Relaxed surfaces of YCuNi4 (P-6m2)

Miller indices refer to the conventional cell with roughly a = 4.9 Å, c = 3.9 Å. A slab's termination, or an adsorbate's site, needn't be the most stable one. Unless it was free, the lattice is the bulk crystal's, which may come from another functional.

A (10-10) slab with N added as an adsorbate (Cu4NNi16Y4, net moment 4.2 μB), relaxed in RPBE with the first 12 atoms held:
25
Lattice="4.0182 4.9627 0 -4.0182 4.9627 0 0 0 22.463" pbc="T T F"
Cu 0 2.481 6.451
Cu 0 7.444 6.451
Ni -2.009 3.688 7.235
Ni 2.009 3.688 7.235
Ni -2.009 6.238 7.235
Ni 2.009 6.238 7.235
Ni 0 0 7.681
Ni 0 4.963 7.681
Y 0 2.481 9.265
Ni -2.009 4.963 9.257
Ni 2.009 4.963 9.257
Y 0 7.444 9.265
Cu 0 0.031 10.703
Cu 0 4.931 10.703
Ni -2.063 3.724 11.459
Ni 2.063 3.724 11.459
Ni -1.955 6.201 11.459
Ni 1.955 6.201 11.459
Ni 0 2.481 11.989
Ni 0 7.444 12.347
Y 0 0.119 13.516
Y 0 4.843 13.516
Ni -1.833 2.481 13.578
Ni 1.833 2.481 13.578
N 0 2.481 14.057

A (10-10) slab with N added as an adsorbate (Cu4NNi16Y4, net moment 5.4 μB), relaxed in RPBE with the first 12 atoms held:
25
Lattice="4.0182 4.9627 0 -4.0182 4.9627 0 0 0 22.463" pbc="T T F"
Cu 0 2.481 6.451
Cu 0 7.444 6.451
Ni -2.009 3.688 7.235
Ni 2.009 3.688 7.235
Ni -2.009 6.238 7.235
Ni 2.009 6.238 7.235
Ni 0 0 7.681
Ni 0 4.963 7.681
Y 0 2.481 9.265
Ni -2.009 4.963 9.257
Ni 2.009 4.963 9.257
Y 0 7.444 9.265
Cu -0.004 0.007 10.734
Cu 0.004 4.97 10.734
Ni -2.009 3.696 11.367
Ni 2.009 3.722 11.437
Ni -2.009 6.22 11.42
Ni 2.009 6.193 11.478
Ni 0 2.451 12.132
Ni 0 7.414 12.132
Ni -2.009 2.608 13.542
Ni 2.009 2.556 13.48
Y -3.867 4.944 13.627
Y -0.151 4.944 13.627
N -2.009 4.134 14.479
